Relaxed structures: P6/mmm AlB2(10-11) on F-43m InP(111)A

5 cells of AlB2(10-11) on 4 of InP(111)A, with [4-51-3] along [10-1]; the film is strained by −0.1% and −3.5% in the plane and +1.0% along its normal. The learned potential PET-MAD placed the film on the substrate, for up to three pairs of terminations. DFT then relaxed up to 6 Å on each side of the interface, with the rest of the substrate held and the rest of the film rigid, and the same atoms of each slab alone.

The interface (30 Al, 60 B, 28 In and 28 P atoms), relaxed in r2SCAN+rVV10:
146
Lattice="8.3241 0 0 4.162 7.2089 0 0 0 48" pbc="T T F"
P 4.209 2.432 6.592
P 8.28 2.431 6.589
P 6.242 5.951 6.588
In 0.385 0.223 7.689
In 3.786 0.215 7.682
In 2.081 3.165 7.688
In 6.245 3.604 7.664
P 6.245 3.603 10.226
P 10.407 3.626 10.199
P 8.344 7.197 10.198
P 12.468 7.197 10.199
In 6.243 1.217 11.049
In 4.178 4.798 11.049
In 8.311 4.798 11.049
In 2.082 1.201 11.064
P 2.081 1.202 13.605
P 6.243 1.202 13.605
P 4.162 4.806 13.605
P 8.324 4.806 13.605
In 4.162 2.403 14.455
In 8.324 2.403 14.455
In 6.243 6.007 14.455
In 10.405 6.007 14.455
P 4.162 2.403 17.003
P 8.324 2.403 17.003
P 6.243 6.007 17.003
P 10.405 6.007 17.003
In 0 0 17.853
In 4.162 0 17.853
In 2.081 3.604 17.853
In 6.243 3.604 17.853
P 0 0 20.402
P 4.162 0 20.402
P 2.081 3.604 20.402
P 6.243 3.604 20.402
In 2.081 1.202 21.251
In 6.243 1.202 21.251
In 4.162 4.806 21.251
In 8.324 4.806 21.251
P 2.081 1.202 23.8
P 6.243 1.202 23.8
P 4.162 4.806 23.8
P 8.324 4.806 23.8
In 8.342 2.44 24.616
In 10.386 5.988 24.586
In 4.149 2.388 24.713
In 6.258 5.99 24.689
P 8.399 2.727 27.137
P 10.491 6.034 27.093
P 4.07 2.184 27.303
P 6.263 5.878 27.284
In 0.139 0.199 27.523
In 2.242 3.747 28.204
In 6.051 3.423 28.292
In 8.399 6.939 28.306
P 7.121 1.042 29.486
B 5.31 3.436 30.747
B 8.533 6.296 30.748
B 7.874 2.164 30.819
B 11.059 4.802 30.784
B 1.886 0.509 30.909
Al 6.441 5.535 30.926
Al 5.472 1.151 31.041
Al 3.139 2.609 31.022
Al 4.024 6.809 30.956
Al 8.938 4.105 31.06
B 4.278 4.606 31.397
B 10.081 6.013 31.408
B 3.427 0.297 31.484
B 9.327 1.776 31.491
B 6.824 3.25 31.487
B 10.667 7.009 32.742
B 4.011 1.256 32.821
B 9.863 2.715 32.842
B 4.828 5.564 32.792
B 7.332 4.148 32.855
Al 1.855 0.429 33.134
Al 7.703 1.881 33.085
Al 5.214 3.324 33.091
Al 11.01 4.727 33.091
Al 8.515 6.171 33.098
B 5.553 1.022 33.454
B 3.063 2.477 33.5
B 8.879 3.92 33.496
B 6.359 5.357 33.491
B 12.185 6.776 33.459
B 8.582 0.53 34.793
B 6.095 1.967 34.796
B 3.6 3.416 34.823
B 9.424 4.859 34.821
B 6.913 6.295 34.817
Al 4.768 5.454 35.141
Al 10.606 6.899 35.134
Al 3.956 1.141 35.156
Al 9.772 2.576 35.154
Al 7.267 4.015 35.151
B 1.801 0.309 35.472
B 7.628 1.75 35.472
B 5.13 3.192 35.472
B 10.957 4.634 35.472
B 8.46 6.076 35.472
B 2.333 1.23 36.829
B 8.16 2.672 36.829
B 5.663 4.113 36.829
B 11.49 5.555 36.829
B 8.993 6.997 36.829
Al 8.505 0.385 37.174
Al 6.008 1.827 37.174
Al 3.51 3.269 37.174
Al 9.337 4.711 37.174
Al 6.84 6.152 37.174
B 3.856 0.982 37.523
B 9.683 2.424 37.523
B 7.186 3.866 37.523
B 4.689 5.307 37.523
B 10.515 6.749 37.523
B 6.904 0.493 38.864
B 4.407 1.935 38.864
B 10.234 3.376 38.864
B 7.736 4.818 38.864
B 5.239 6.26 38.864
Al 2.242 1.075 39.188
Al 8.069 2.517 39.188
Al 5.572 3.959 39.188
Al 11.399 5.401 39.188
Al 8.901 6.842 39.188
B 8.432 0.257 39.521
B 5.935 1.698 39.521
B 3.438 3.14 39.521
B 9.265 4.582 39.521
B 6.768 6.024 39.521
B 8.973 1.196 40.897
B 6.476 2.638 40.897
B 3.979 4.079 40.897
B 9.806 5.521 40.897
B 7.308 6.963 40.897
Al 6.777 0.293 41.29
Al 4.28 1.735 41.29
Al 10.106 3.177 41.29
Al 7.609 4.618 41.29
Al 5.112 6.06 41.29
B 2.204 1.008 41.43
B 8.03 2.45 41.43
B 5.533 3.892 41.43
B 11.36 5.334 41.43
B 8.863 6.776 41.43

The strained slab of P6/mmm AlB2(10-11) alone (30 Al and 60 B atoms), relaxed in r2SCAN+rVV10:
90
Lattice="8.3241 0 0 4.162 7.2089 0 0 0 24" pbc="T T F"
B 1.873 0.444 6.73
B 7.7 1.886 6.73
B 5.203 3.328 6.73
B 11.03 4.769 6.73
B 8.532 6.211 6.73
Al 5.621 1.163 6.764
Al 3.124 2.605 6.764
Al 8.951 4.047 6.764
Al 6.453 5.488 6.764
Al 12.28 6.93 6.764
B 3.431 0.259 7.287
B 9.258 1.701 7.287
B 6.76 3.143 7.287
B 4.263 4.585 7.287
B 10.09 6.026 7.287
B 3.999 1.238 8.629
B 9.826 2.679 8.629
B 7.328 4.121 8.629
B 4.831 5.563 8.629
B 10.658 7.005 8.629
Al 1.849 0.395 8.959
Al 7.676 1.837 8.959
Al 5.178 3.278 8.959
Al 11.005 4.72 8.959
Al 8.508 6.162 8.959
B 5.517 0.982 9.323
B 3.02 2.424 9.323
B 8.847 3.865 9.323
B 6.349 5.307 9.323
B 12.176 6.749 9.323
B 8.564 0.5 10.648
B 6.067 1.942 10.648
B 3.569 3.384 10.648
B 9.396 4.826 10.648
B 6.899 6.268 10.648
Al 3.923 1.103 10.978
Al 9.75 2.545 10.978
Al 7.252 3.986 10.978
Al 4.755 5.428 10.978
Al 10.582 6.87 10.978
B 1.777 0.278 11.318
B 7.604 1.72 11.318
B 5.107 3.162 11.318
B 10.934 4.604 11.318
B 8.436 6.045 11.318
B 2.31 1.2 12.675
B 8.136 2.641 12.675
B 5.639 4.083 12.675
B 11.466 5.525 12.675
B 8.969 6.967 12.675
Al 8.481 0.355 13.021
Al 5.984 1.797 13.021
Al 3.486 3.239 13.021
Al 9.313 4.68 13.021
Al 6.816 6.122 13.021
B 3.832 0.952 13.369
B 9.659 2.394 13.369
B 7.162 3.835 13.369
B 4.665 5.277 13.369
B 10.492 6.719 13.369
B 6.88 0.462 14.71
B 4.383 1.904 14.71
B 10.21 3.346 14.71
B 7.713 4.788 14.71
B 5.215 6.229 14.71
Al 2.218 1.045 15.034
Al 8.045 2.487 15.034
Al 5.548 3.929 15.034
Al 11.375 5.37 15.034
Al 8.877 6.812 15.034
B 8.409 0.226 15.367
B 5.911 1.668 15.367
B 3.414 3.11 15.367
B 9.241 4.552 15.367
B 6.744 5.993 15.367
B 8.949 1.165 16.743
B 6.452 2.607 16.743
B 3.955 4.049 16.743
B 9.782 5.491 16.743
B 7.285 6.933 16.743
Al 6.753 0.263 17.136
Al 4.256 1.704 17.136
Al 10.083 3.146 17.136
Al 7.585 4.588 17.136
Al 5.088 6.03 17.136
B 2.18 0.978 17.277
B 8.007 2.42 17.277
B 5.509 3.862 17.277
B 11.336 5.303 17.277
B 8.839 6.745 17.277

The interface (30 Al, 60 B, 28 In and 28 P atoms), relaxed in r2SCAN+rVV10:
146
Lattice="8.3241 0 0 4.162 7.2089 0 0 0 50.4" pbc="T T F"
In 2.091 1.188 7.598
P 10.403 6.005 8.676
P 4.055 2.339 8.893
P 8.444 2.329 8.885
P 6.247 6.135 8.897
In 6.249 3.601 9.41
In 10.407 3.769 9.819
In 8.472 7.127 9.825
In 12.339 7.119 9.821
P 6.243 3.603 12.104
P 2.084 3.61 12.349
P 4.159 7.205 12.348
P 8.328 7.207 12.351
In 2.081 1.202 13.118
In 6.243 1.202 13.118
In 4.162 4.806 13.118
In 8.324 4.806 13.118
P 2.081 1.202 15.666
P 6.243 1.202 15.666
P 4.162 4.806 15.666
P 8.324 4.806 15.666
In 4.162 2.403 16.516
In 8.324 2.403 16.516
In 6.243 6.007 16.516
In 10.405 6.007 16.516
P 4.162 2.403 19.065
P 8.324 2.403 19.065
P 6.243 6.007 19.065
P 10.405 6.007 19.065
In 0 0 19.914
In 4.162 0 19.914
In 2.081 3.604 19.914
In 6.243 3.604 19.914
P 0 0 22.463
P 4.162 0 22.463
P 2.081 3.604 22.463
P 6.243 3.604 22.463
In 2.081 1.202 23.313
In 6.243 1.202 23.313
In 4.162 4.806 23.313
In 8.324 4.806 23.313
P 2.001 1.103 25.834
P 4.135 4.737 25.834
P 6.252 1.247 25.852
P 8.389 4.825 25.899
In 4.07 2.315 26.615
In 6.215 5.9 26.699
In 10.488 6.073 26.73
In 8.341 2.413 26.757
P 3.964 2.174 29.149
P 5.945 5.995 29.246
P 8.337 2.446 29.341
P 10.734 6.267 29.279
In 6.012 3.458 29.897
In 8.28 6.826 29.887
In 10.469 3.825 29.95
Al 8.461 0.368 30.648
B 1.752 0.428 32.239
B 8.371 6.077 32.238
B 7.619 1.782 32.302
B 5.124 3.171 32.258
B 10.871 4.571 32.278
Al 6.145 5.465 32.281
Al 5.642 0.936 32.38
Al 3.054 2.376 32.465
Al 8.722 3.885 32.492
B 3.284 0.134 32.848
B 4.112 4.411 32.831
B 9.126 1.591 32.918
B 6.651 3.001 32.905
B 9.931 5.826 32.874
B 3.841 1.062 34.228
B 4.682 5.397 34.186
B 10.504 6.821 34.201
B 9.694 2.547 34.251
B 7.189 3.954 34.256
Al 1.639 0.207 34.468
Al 7.541 1.617 34.52
Al 5.059 3.133 34.516
Al 10.889 4.581 34.511
Al 8.34 6.009 34.51
B 5.366 0.811 34.91
B 2.894 2.286 34.911
B 8.716 3.729 34.937
B 6.205 5.155 34.904
B 12.026 6.577 34.909
B 8.422 0.335 36.25
B 5.924 1.78 36.236
B 3.443 3.238 36.237
B 6.756 6.116 36.237
B 9.264 4.678 36.253
Al 3.777 0.949 36.564
Al 9.614 2.387 36.562
Al 7.118 3.832 36.569
Al 4.618 5.271 36.556
Al 10.441 6.712 36.565
B 1.64 0.124 36.905
B 7.467 1.566 36.905
B 4.969 3.008 36.905
B 10.796 4.45 36.905
B 8.299 5.891 36.905
B 2.172 1.046 38.262
B 7.999 2.487 38.262
B 5.502 3.929 38.262
B 11.329 5.371 38.262
B 8.831 6.813 38.262
Al 8.344 0.201 38.608
Al 5.846 1.643 38.608
Al 3.349 3.085 38.608
Al 9.176 4.526 38.608
Al 6.679 5.968 38.608
B 3.695 0.798 38.956
B 9.522 2.24 38.956
B 7.024 3.681 38.956
B 4.527 5.123 38.956
B 10.354 6.565 38.956
B 6.743 0.308 40.297
B 4.246 1.75 40.297
B 10.073 3.192 40.297
B 7.575 4.634 40.297
B 5.078 6.075 40.297
Al 2.081 0.891 40.621
Al 7.908 2.333 40.621
Al 5.41 3.775 40.621
Al 11.237 5.216 40.621
Al 8.74 6.658 40.621
B 8.271 0.072 40.954
B 5.774 1.514 40.954
B 3.277 2.956 40.954
B 9.104 4.398 40.954
B 6.606 5.839 40.954
B 8.812 1.011 42.33
B 6.315 2.453 42.33
B 3.818 3.895 42.33
B 9.644 5.337 42.33
B 7.147 6.779 42.33
Al 6.616 0.109 42.723
Al 4.119 1.55 42.723
Al 9.945 2.992 42.723
Al 7.448 4.434 42.723
Al 4.951 5.876 42.723
B 2.042 0.824 42.864
B 7.869 2.266 42.864
B 5.372 3.708 42.864
B 11.199 5.149 42.864
B 8.702 6.591 42.864
